Relaxed structures: P-3m1 MgBe2N2(0001) on I-42d CuGaSe2(103)

8 cells of MgBe2N2(0001) on 1 of CuGaSe2(103), with [11-20] along [010]; the film is strained by −1.3% and −4.8% in the plane and +1.1% along its normal. The learned potential PET-MAD placed the film on the substrate, for up to three pairs of terminations. DFT then relaxed up to 6 Å on each side of the interface, with the rest of the substrate held and the rest of the film rigid, and the same atoms of each slab alone.

The interface (64 Be, 16 Cu, 16 Ga, 32 Mg, 64 N and 32 Se atoms), relaxed in r2SCAN+rVV10:
224
Lattice="5.5943 0 0 -2.7971 10.0444 0 0 0 60.48" pbc="T T F"
Se 4.053 0.865 7.617
Se 1.378 7.05 8.461
Ga 2.309 9.265 8.708
Se 1.384 3.21 9.37
Ga 2.435 5.297 9.626
Cu 2.961 1.285 9.672
Se -1.388 9.44 10.185
Cu 0.094 7.519 10.456
Se -1.287 5.599 11.031
Ga 0.019 3.526 11.326
Se 4.153 1.66 11.74
Ga 2.824 9.808 12.13
Se 1.391 7.875 12.477
Cu 2.785 5.951 12.865
Se 1.42 4.018 13.278
Cu 2.797 2.091 13.662
Se 1.399 0.182 14.058
Ga 0 8.282 14.43
Se -1.42 6.355 14.815
Ga 0 4.428 15.199
Se 4.196 2.483 15.572
Cu 0 0.574 15.968
Se 1.42 8.691 16.352
Cu 2.797 6.765 16.736
Se 1.399 4.856 17.133
Ga 2.797 2.911 17.505
Se 1.377 0.984 17.889
Ga 0 9.101 18.274
Se -1.399 7.157 18.646
Cu 0 5.248 19.042
Se 4.217 3.321 19.427
Cu 0 1.394 19.811
Se 1.399 9.53 20.207
Ga 2.797 7.585 20.579
Se 1.377 5.658 20.964
Ga 2.797 3.731 21.348
Se 1.399 1.786 21.721
Cu 0 9.921 22.117
Se -1.377 7.995 22.501
Cu 0 6.068 22.885
Se 4.196 4.159 23.282
Ga 0 2.214 23.654
Se 4.174 0.287 24.038
Ga 2.797 8.405 24.423
Se 1.399 6.46 24.795
Cu 2.797 4.551 25.191
Se 1.42 2.624 25.576
Cu 2.797 0.697 25.96
Se -1.399 8.832 26.356
Ga 0.006 6.879 26.701
Se 4.174 4.968 27.115
Ga 0.037 3.059 27.517
Se 4.217 1.1 27.799
Cu 2.763 9.225 28.257
Se 1.447 7.247 28.638
Cu 3.01 5.362 29.181
Se 1.446 3.498 29.439
Ga 2.867 1.509 29.761
Ga -0.401 7.528 30.109
Se -1.458 9.666 30.19
Cu -0.467 3.864 30.825
Se -1.527 5.888 31.257
Se 4.198 1.868 31.645
Cu 0.408 0.313 32.215
Be 3.375 1.859 33.917
Be 0.566 1.931 34.009
Be -0.83 4.346 34.032
Be 1.968 4.35 34.026
Be 0.564 6.846 34.013
Be 3.369 6.838 33.975
Be -0.795 9.34 33.978
Be 1.903 9.33 34
N 0.561 0.173 34.194
N 3.357 0.15 34.422
N 1.968 2.688 34.396
N 0.57 5.189 34.385
N 3.364 5.181 34.412
N -0.832 7.694 34.382
N 1.965 7.691 34.366
N 4.773 2.692 34.473
Mg 1.986 1.002 35.803
Mg 4.742 1.006 35.811
Mg 3.366 3.493 35.833
Mg -0.833 5.998 35.831
Mg 1.968 5.997 35.829
Mg -2.229 8.483 35.818
Mg 0.561 8.512 35.837
Mg 0.57 3.503 35.854
N 0.57 1.796 37.237
N 0.568 6.827 37.248
N 3.364 6.825 37.247
N -0.836 9.338 37.232
N 1.971 9.338 37.229
N 3.364 1.802 37.252
N -0.83 4.316 37.261
N 1.967 4.314 37.256
Be 0.569 0.138 37.704
Be 3.364 0.141 37.708
Be 1.968 2.645 37.719
Be 4.763 2.647 37.718
Be 0.568 5.16 37.725
Be 3.366 5.157 37.722
Be -0.832 7.669 37.717
Be 1.968 7.669 37.716
Be 0.568 1.798 39.048
Be 3.365 1.798 39.048
Be -0.83 4.309 39.048
Be 1.967 4.309 39.048
Be 0.568 6.82 39.048
Be 3.365 6.82 39.048
Be -0.83 9.331 39.048
Be 1.967 9.331 39.048
N 0.568 0.132 39.523
N 3.365 0.132 39.523
N 1.967 2.643 39.523
N 4.764 2.643 39.523
N 0.568 5.154 39.523
N 3.365 5.154 39.523
N -0.831 7.665 39.523
N 1.967 7.665 39.523
Mg 1.967 0.964 40.93
Mg 4.764 0.964 40.93
Mg 0.568 3.475 40.93
Mg 3.365 3.475 40.93
Mg -0.831 5.986 40.93
Mg 1.967 5.986 40.93
Mg -2.229 8.497 40.93
Mg 0.568 8.497 40.93
N 0.568 1.796 42.337
N 3.365 1.796 42.337
N -0.831 4.307 42.337
N 1.966 4.307 42.337
N 0.568 6.818 42.337
N 3.365 6.818 42.337
N -0.831 9.329 42.337
N 1.966 9.329 42.337
Be 0.568 0.13 42.812
Be 3.365 0.13 42.812
Be 1.966 2.641 42.812
Be 4.763 2.641 42.812
Be 0.568 5.152 42.812
Be 3.365 5.152 42.812
Be -0.831 7.663 42.812
Be 1.966 7.663 42.812
Be 0.568 1.798 44.155
Be 3.365 1.798 44.155
Be -0.83 4.309 44.155
Be 1.967 4.309 44.155
Be 0.568 6.82 44.155
Be 3.365 6.82 44.155
Be -0.83 9.331 44.155
Be 1.967 9.331 44.155
N 0.568 0.132 44.63
N 3.365 0.132 44.63
N 1.967 2.643 44.63
N 4.764 2.643 44.63
N 0.568 5.154 44.63
N 3.365 5.154 44.63
N -0.831 7.665 44.63
N 1.967 7.665 44.63
Mg 1.967 0.964 46.037
Mg 4.764 0.964 46.037
Mg 0.568 3.475 46.037
Mg 3.365 3.475 46.037
Mg -0.831 5.986 46.037
Mg 1.967 5.986 46.037
Mg -2.229 8.497 46.037
Mg 0.568 8.497 46.037
N 0.568 1.796 47.444
N 3.365 1.796 47.444
N -0.831 4.307 47.444
N 1.966 4.307 47.444
N 0.568 6.818 47.444
N 3.365 6.818 47.444
N -0.831 9.329 47.444
N 1.966 9.329 47.444
Be 0.568 0.13 47.919
Be 3.365 0.13 47.919
Be 1.966 2.641 47.919
Be 4.763 2.641 47.919
Be 0.568 5.152 47.919
Be 3.365 5.152 47.919
Be -0.831 7.663 47.919
Be 1.966 7.663 47.919
Be 0.569 1.791 49.245
Be 3.366 1.791 49.245
Be -0.83 4.302 49.245
Be 1.967 4.302 49.245
Be 0.569 6.814 49.245
Be 3.366 6.814 49.245
Be -0.83 9.325 49.245
Be 1.967 9.325 49.245
N 0.569 0.125 49.712
N 3.366 0.125 49.712
N 1.967 2.636 49.712
N 4.764 2.636 49.712
N 0.569 5.147 49.712
N 3.366 5.147 49.712
N -0.83 7.658 49.712
N 1.967 7.658 49.712
Mg 1.968 0.945 51.123
Mg 4.765 0.945 51.123
Mg 0.569 3.456 51.123
Mg 3.366 3.456 51.123
Mg -0.83 5.967 51.123
Mg 1.968 5.967 51.123
Mg -2.228 8.478 51.123
Mg 0.569 8.478 51.123
N 0.567 1.761 52.575
N 3.364 1.761 52.575
N -0.832 4.272 52.575
N 1.965 4.272 52.575
N 0.566 6.783 52.575
N 3.364 6.783 52.575
N -0.832 9.294 52.575
N 1.965 9.294 52.575
Be 0.567 0.092 52.932
Be 3.364 0.092 52.932
Be 1.965 2.603 52.932
Be 4.762 2.603 52.932
Be 0.567 5.114 52.932
Be 3.364 5.114 52.932
Be -0.832 7.625 52.932
Be 1.965 7.625 52.932

The strained slab of P-3m1 MgBe2N2(0001) alone (64 Be, 32 Mg and 64 N atoms), relaxed in r2SCAN+rVV10:
160
Lattice="5.5943 0 0 -2.7971 10.0444 0 0 0 32" pbc="T T F"
Be 0.58 1.837 6.534
Be 3.377 1.837 6.534
Be -0.819 4.348 6.534
Be 1.978 4.348 6.534
Be 0.58 6.859 6.534
Be 3.377 6.859 6.534
Be -0.819 9.37 6.534
Be 1.979 9.37 6.534
N 0.58 0.166 6.89
N 3.377 0.166 6.89
N 1.978 2.677 6.89
N 4.775 2.677 6.891
N 0.579 5.188 6.89
N 3.377 5.188 6.89
N -0.819 7.699 6.89
N 1.978 7.7 6.89
Mg 1.978 0.981 8.346
Mg 4.776 0.981 8.346
Mg 0.58 3.492 8.346
Mg 3.377 3.492 8.346
Mg -0.819 6.003 8.346
Mg 1.978 6.003 8.346
Mg -2.217 8.514 8.346
Mg 0.58 8.514 8.346
N 0.58 1.802 9.761
N 3.377 1.802 9.761
N -0.819 4.313 9.761
N 1.978 4.313 9.761
N 0.58 6.824 9.761
N 3.377 6.824 9.761
N -0.819 9.335 9.761
N 1.979 9.335 9.761
Be 0.58 0.136 10.235
Be 3.377 0.136 10.235
Be 1.979 2.647 10.235
Be 4.776 2.647 10.235
Be 0.58 5.158 10.235
Be 3.377 5.158 10.235
Be -0.819 7.669 10.235
Be 1.979 7.669 10.235
Be 0.58 1.797 11.565
Be 3.377 1.797 11.565
Be -0.819 4.308 11.565
Be 1.979 4.308 11.565
Be 0.58 6.819 11.565
Be 3.377 6.819 11.565
Be -0.819 9.33 11.565
Be 1.979 9.33 11.565
N 0.58 0.131 12.039
N 3.377 0.131 12.039
N 1.978 2.642 12.039
N 4.776 2.642 12.039
N 0.58 5.153 12.039
N 3.377 5.153 12.039
N -0.819 7.664 12.039
N 1.978 7.664 12.039
Mg 1.978 0.963 13.447
Mg 4.776 0.963 13.447
Mg 0.58 3.474 13.447
Mg 3.377 3.474 13.447
Mg -0.819 5.985 13.447
Mg 1.978 5.985 13.447
Mg -2.217 8.496 13.447
Mg 0.58 8.496 13.447
N 0.58 1.795 14.854
N 3.377 1.795 14.854
N -0.819 4.306 14.854
N 1.978 4.306 14.854
N 0.58 6.817 14.854
N 3.377 6.817 14.854
N -0.819 9.328 14.854
N 1.978 9.328 14.854
Be 0.58 0.129 15.328
Be 3.377 0.129 15.328
Be 1.978 2.64 15.328
Be 4.775 2.64 15.328
Be 0.58 5.151 15.328
Be 3.377 5.151 15.328
Be -0.819 7.662 15.328
Be 1.978 7.662 15.328
Be 0.58 1.797 16.671
Be 3.377 1.797 16.671
Be -0.819 4.308 16.671
Be 1.979 4.308 16.671
Be 0.58 6.819 16.671
Be 3.377 6.819 16.671
Be -0.819 9.33 16.671
Be 1.979 9.33 16.671
N 0.58 0.131 17.146
N 3.377 0.131 17.146
N 1.978 2.642 17.146
N 4.776 2.642 17.146
N 0.58 5.153 17.146
N 3.377 5.153 17.146
N -0.819 7.664 17.146
N 1.978 7.664 17.146
Mg 1.978 0.963 18.553
Mg 4.776 0.963 18.553
Mg 0.58 3.474 18.553
Mg 3.377 3.474 18.553
Mg -0.819 5.985 18.553
Mg 1.978 5.985 18.553
Mg -2.217 8.496 18.553
Mg 0.58 8.496 18.553
N 0.58 1.795 19.96
N 3.377 1.795 19.96
N -0.819 4.306 19.96
N 1.978 4.306 19.96
N 0.58 6.817 19.96
N 3.377 6.817 19.96
N -0.819 9.328 19.96
N 1.978 9.328 19.96
Be 0.58 0.129 20.435
Be 3.377 0.129 20.435
Be 1.978 2.64 20.435
Be 4.775 2.64 20.435
Be 0.58 5.151 20.435
Be 3.377 5.151 20.435
Be -0.819 7.662 20.435
Be 1.978 7.662 20.435
Be 0.58 1.79 21.761
Be 3.378 1.79 21.761
Be -0.818 4.301 21.761
Be 1.979 4.301 21.761
Be 0.58 6.813 21.761
Be 3.377 6.813 21.761
Be -0.818 9.324 21.761
Be 1.979 9.324 21.761
N 0.581 0.124 22.229
N 3.378 0.124 22.229
N 1.979 2.635 22.229
N 4.776 2.635 22.229
N 0.581 5.146 22.229
N 3.378 5.146 22.229
N -0.818 7.657 22.229
N 1.979 7.657 22.229
Mg 1.979 0.944 23.639
Mg 4.777 0.944 23.639
Mg 0.581 3.455 23.639
Mg 3.378 3.455 23.639
Mg -0.818 5.966 23.639
Mg 1.979 5.966 23.639
Mg -2.216 8.477 23.639
Mg 0.581 8.477 23.639
N 0.578 1.76 25.092
N 3.375 1.76 25.092
N -0.82 4.271 25.092
N 1.977 4.271 25.092
N 0.578 6.782 25.092
N 3.375 6.782 25.092
N -0.82 9.293 25.092
N 1.977 9.293 25.092
Be 0.578 0.091 25.448
Be 3.375 0.091 25.448
Be 1.977 2.602 25.448
Be 4.774 2.602 25.448
Be 0.578 5.113 25.448
Be 3.375 5.113 25.448
Be -0.82 7.625 25.448
Be 1.977 7.625 25.448

The interface (64 Be, 16 Cu, 16 Ga, 32 Mg, 64 N and 32 Se atoms), relaxed in r2SCAN+rVV10:
224
Lattice="5.5943 0 0 -2.7971 10.0444 0 0 0 60.48" pbc="T T F"
Se -1.743 9.321 7.523
Cu 2.649 0.664 8.234
Se -1.509 5.571 8.162
Cu -0.469 7.651 8.63
Ga -0.432 3.937 9.332
Se 4.246 1.71 9.431
Ga 2.873 9.735 9.634
Se 1.408 7.808 10.064
Cu 3.032 5.923 10.277
Se 1.428 4.074 10.835
Cu 2.714 2.082 11.268
Se 1.384 0.133 11.647
Ga 0.028 8.256 11.993
Se -1.431 6.341 12.374
Ga 0 4.428 12.778
Se 4.196 2.483 13.151
Cu 0 0.574 13.547
Se 1.42 8.691 13.931
Cu 2.797 6.765 14.315
Se 1.399 4.856 14.712
Ga 2.797 2.911 15.084
Se 1.377 0.984 15.468
Ga 0 9.101 15.853
Se -1.399 7.157 16.225
Cu 0 5.248 16.621
Se 4.217 3.321 17.006
Cu 0 1.394 17.39
Se 1.399 9.53 17.786
Ga 2.797 7.585 18.159
Se 1.377 5.658 18.543
Ga 2.797 3.731 18.927
Se 1.399 1.786 19.3
Cu 0 9.921 19.696
Se -1.377 7.995 20.08
Cu 0 6.068 20.465
Se 4.196 4.159 20.861
Ga 0 2.214 21.233
Se 4.174 0.287 21.618
Ga 2.797 8.405 22.002
Se 1.399 6.46 22.374
Cu 2.797 4.551 22.77
Se 1.42 2.624 23.155
Cu 2.797 0.697 23.539
Se -1.399 8.832 23.935
Ga 0 6.888 24.308
Se 4.174 4.961 24.692
Ga 0 3.034 25.076
Se 4.196 1.089 25.449
Cu 2.797 9.225 25.845
Se 1.413 7.303 26.248
Cu 2.802 5.379 26.642
Se 1.409 3.451 27.02
Ga 2.823 1.507 27.376
Se -1.453 9.655 27.746
Ga 0 7.796 28.183
Se -1.278 5.702 28.476
Cu 0.143 3.815 29.059
Se 4.249 1.907 29.296
Cu 2.747 9.924 29.746
Ga 2.434 5.996 29.859
Se 1.309 8.045 30.193
Ga 2.328 2.074 30.741
Se 1.386 4.258 31.074
Se 1.458 0.149 31.538
Be 1.088 0.411 34.001
Be 3.888 0.407 34.081
Be -0.311 2.897 34.089
Be 2.49 2.902 34.107
Be 1.087 5.415 34.069
Be 3.888 5.419 34.069
Be -0.31 7.932 34.065
Be 2.488 7.934 34.071
N 1.088 3.743 34.444
N 3.887 3.752 34.419
N -0.308 6.257 34.419
N 2.486 6.257 34.412
N -1.709 8.76 34.447
N 1.089 8.773 34.423
N -0.314 1.243 34.455
N 2.496 1.248 34.473
Mg 1.089 2.038 35.894
Mg 3.888 2.043 35.906
Mg -0.308 4.561 35.891
Mg 2.487 4.563 35.893
Mg -1.707 7.079 35.884
Mg 1.088 7.08 35.883
Mg -0.316 9.593 35.877
Mg 2.495 9.592 35.877
N 1.089 0.361 37.309
N 3.887 0.36 37.309
N -0.309 2.873 37.308
N 2.488 2.874 37.309
N 1.089 5.385 37.302
N 3.887 5.384 37.3
N -0.309 7.894 37.303
N 2.488 7.894 37.302
Be -0.309 1.203 37.782
Be 2.488 1.204 37.781
Be 1.09 3.716 37.779
Be 3.886 3.717 37.781
Be -0.309 6.231 37.776
Be 2.488 6.231 37.776
Be -1.708 8.74 37.775
Be 1.089 8.741 37.774
Be 1.09 0.356 39.109
Be 3.887 0.356 39.109
Be -0.309 2.867 39.109
Be 2.488 2.867 39.109
Be 1.09 5.378 39.109
Be 3.887 5.378 39.109
Be -0.309 7.889 39.109
Be 2.488 7.889 39.109
N -0.309 1.201 39.584
N 2.488 1.201 39.584
N 1.089 3.712 39.584
N 3.886 3.712 39.584
N -0.309 6.223 39.584
N 2.488 6.223 39.584
N -1.708 8.734 39.584
N 1.089 8.734 39.584
Mg 1.089 2.033 40.991
Mg 3.886 2.033 40.991
Mg -0.309 4.544 40.991
Mg 2.488 4.544 40.991
Mg -1.708 7.056 40.991
Mg 1.089 7.056 40.991
Mg -0.309 9.567 40.991
Mg 2.488 9.567 40.991
N 1.089 0.354 42.398
N 3.886 0.354 42.398
N -0.309 2.865 42.398
N 2.488 2.865 42.398
N 1.089 5.376 42.398
N 3.886 5.376 42.398
N -0.309 7.887 42.398
N 2.488 7.887 42.398
Be -0.31 1.199 42.873
Be 2.488 1.199 42.873
Be 1.089 3.71 42.873
Be 3.886 3.71 42.873
Be -0.31 6.221 42.873
Be 2.488 6.221 42.873
Be -1.708 8.732 42.873
Be 1.089 8.732 42.873
Be 1.09 0.356 44.216
Be 3.887 0.356 44.216
Be -0.309 2.867 44.216
Be 2.488 2.867 44.216
Be 1.09 5.378 44.216
Be 3.887 5.378 44.216
Be -0.309 7.889 44.216
Be 2.488 7.889 44.216
N -0.309 1.201 44.691
N 2.488 1.201 44.691
N 1.089 3.712 44.691
N 3.886 3.712 44.691
N -0.309 6.223 44.691
N 2.488 6.223 44.691
N -1.708 8.734 44.691
N 1.089 8.734 44.691
Mg 1.089 2.033 46.098
Mg 3.886 2.033 46.098
Mg -0.309 4.544 46.098
Mg 2.488 4.544 46.098
Mg -1.708 7.056 46.098
Mg 1.089 7.056 46.098
Mg -0.309 9.567 46.098
Mg 2.488 9.567 46.098
N 1.089 0.354 47.505
N 3.886 0.354 47.505
N -0.309 2.865 47.505
N 2.488 2.865 47.505
N 1.089 5.376 47.505
N 3.886 5.376 47.505
N -0.309 7.887 47.505
N 2.488 7.887 47.505
Be -0.31 1.199 47.98
Be 2.488 1.199 47.98
Be 1.089 3.71 47.98
Be 3.886 3.71 47.98
Be -0.31 6.221 47.98
Be 2.488 6.221 47.98
Be -1.708 8.732 47.98
Be 1.089 8.732 47.98
Be 1.09 0.349 49.306
Be 3.887 0.349 49.306
Be -0.309 2.861 49.306
Be 2.488 2.861 49.306
Be 1.09 5.372 49.306
Be 3.887 5.372 49.306
Be -0.309 7.883 49.306
Be 2.488 7.883 49.306
N -0.308 1.194 49.773
N 2.489 1.194 49.773
N 1.09 3.705 49.773
N 3.887 3.705 49.773
N -0.308 6.216 49.773
N 2.489 6.216 49.773
N -1.707 8.727 49.773
N 1.09 8.727 49.773
Mg 1.09 2.014 51.184
Mg 3.888 2.014 51.184
Mg -0.308 4.525 51.184
Mg 2.489 4.525 51.184
Mg -1.707 7.036 51.184
Mg 1.09 7.036 51.184
Mg -0.308 9.547 51.184
Mg 2.489 9.547 51.184
N 1.088 0.319 52.636
N 3.885 0.319 52.636
N -0.311 2.83 52.636
N 2.486 2.83 52.636
N 1.088 5.341 52.636
N 3.885 5.341 52.636
N -0.311 7.852 52.636
N 2.486 7.852 52.636
Be -0.311 1.161 52.993
Be 2.486 1.161 52.993
Be 1.088 3.672 52.993
Be 3.885 3.672 52.993
Be -0.311 6.184 52.993
Be 2.486 6.184 52.993
Be -1.709 8.695 52.993
Be 1.088 8.695 52.993
